Relaxed surfaces of LiHf3As4 (Pm-3m)

Miller indices refer to the conventional cell with roughly a = 5.4 Å. A slab's termination, or an adsorbate's site, needn't be the most stable one. Unless it was free, the lattice is the bulk crystal's, which may come from another functional.

A (100) slab (12 As, 9 Hf and 3 Li atoms), relaxed in r2SCAN with the first 8 atoms held:
24
Lattice="5.3886 0 0 0 5.3886 0 0 0 28.4715" pbc="T T F"
Li 0 0 12.889
As 2.694 0 12.889
As 0 2.694 12.889
Hf 2.694 2.694 12.889
As 0 0 15.583
Hf 2.694 0 15.583
Hf 0 2.694 15.583
As 2.694 2.694 15.583
As 2.694 0 7.416
As 0 2.694 7.416
Hf 2.694 2.694 7.641
Li 0 0 7.652
Hf 2.694 0 10.141
Hf 0 2.694 10.141
As 2.694 2.694 10.214
As 0 0 10.27
As 2.694 0 18.263
As 0 2.694 18.263
Hf 2.694 2.694 18.314
Li 0 0 18.468
Hf 2.694 0 20.775
Hf 0 2.694 20.775
As 2.694 2.694 21.121
As 0 0 21.36

A (110) slab (12 As, 9 Hf and 3 Li atoms), relaxed in r2SCAN:
24
Lattice="5.3886 0 0 0 7.6206 0 0 0 26.431" pbc="T T F"
As 0 5.984 7.32
Hf 2.694 5.674 7.869
Li 0 4.081 9.258
As 2.694 0.056 9.402
As 2.694 3.719 9.381
Hf 0 7.398 9.607
As 0 1.933 11.162
Hf 2.694 5.652 11.341
Hf 2.694 1.849 11.363
As 0 5.643 11.405
Li 0 0.103 13.215
Hf 0 3.666 13.215
As 2.694 3.76 13.215
As 2.694 7.561 13.215
As 0 5.643 15.026
Hf 2.694 1.849 15.068
Hf 2.694 5.652 15.089
As 0 1.933 15.269
Hf 0 7.398 16.824
As 2.694 0.056 17.029
As 2.694 3.719 17.05
Li 0 4.081 17.173
Hf 2.694 5.674 18.562
As 0 5.984 19.111
